Relaxed point defects in Sc2Zr4N3 (P42/mnm)

Each is one defect in a periodic cell, named by the atoms that it adds and removes. Nearby atoms may have rearranged, and its site needn't be the most stable one. Unless it was free, the lattice is the bulk crystal's, which may come from another functional.

One N vacancy (N23Sc16Zr32), relaxed in r2SCAN:
71
Lattice="-10.7639 0 0 5.3819 5.3819 9.9087 0 21.5277 19.8175" pbc="T T T"
Zr -6.456 1.107 1.634
Zr -1.101 1.101 1.571
Sc -4.296 4.296 4.949
N -2.696 2.696 4.96
Sc -9.675 4.301 4.953
Zr -6.983 3.781 6.583
Zr -1.601 3.788 6.595
N -5.382 5.382 6.591
N 0 5.382 6.602
Zr -9.163 6.975 6.595
Zr -3.781 6.983 6.583
Zr -6.477 6.477 8.261
Zr -1.093 6.48 8.272
N -8.073 8.073 8.266
N -2.689 8.075 8.263
N -5.382 5.382 9.851
N 0 5.382 9.906
Sc -3.779 6.985 9.917
Sc 1.613 6.984 9.909
Sc -6.984 9.151 9.909
Sc -1.608 9.156 9.913
N 0 10.764 9.912
Zr -4.275 9.69 11.542
Zr 1.096 9.668 11.549
Zr -6.489 11.838 11.542
Zr -1.096 11.86 11.549
N -2.687 8.077 11.552
N 2.693 8.071 11.554
Zr 3.801 9.142 13.23
Zr -1.595 9.169 13.233
N -5.382 10.764 13.215
N 0 10.764 13.215
Zr -3.801 12.386 13.23
Zr 1.595 12.358 13.233
Sc -1.086 11.85 14.857
Sc 4.293 11.844 14.862
N -8.07 13.458 14.864
N -2.686 13.45 14.868
Sc -4.271 15.035 14.947
Sc 1.081 15.057 14.862
Zr -6.979 14.549 16.481
Zr -1.593 14.545 16.504
N -5.382 16.146 16.542
N 0 16.146 16.511
Zr -9.17 17.747 16.504
Zr -3.785 17.742 16.481
Zr -4.284 15.048 18.192
Zr 1.098 15.053 18.181
Zr -6.48 17.244 18.192
Zr -1.098 17.238 18.181
N -8.073 18.837 18.175
N -2.693 18.835 18.172
N 0 16.146 19.815
Sc -3.774 17.753 19.822
Sc 1.602 17.758 19.817
Sc -6.995 19.926 19.817
Sc -1.603 19.925 19.826
Zr 1.101 20.427 21.389
N -2.695 18.833 21.461
N 2.689 18.839 21.463
Zr -4.308 20.42 21.451
Zr -1.614 19.914 23.1
Zr 3.76 19.946 23.139
N -5.382 21.528 23.123
Zr -3.76 23.109 23.139
Zr 1.614 23.142 23.1
Sc -6.462 22.617 24.77
N 2.688 24.216 24.772
Sc -1.111 22.638 24.856
Zr -4.287 25.815 28.078
Zr 1.093 25.811 28.09
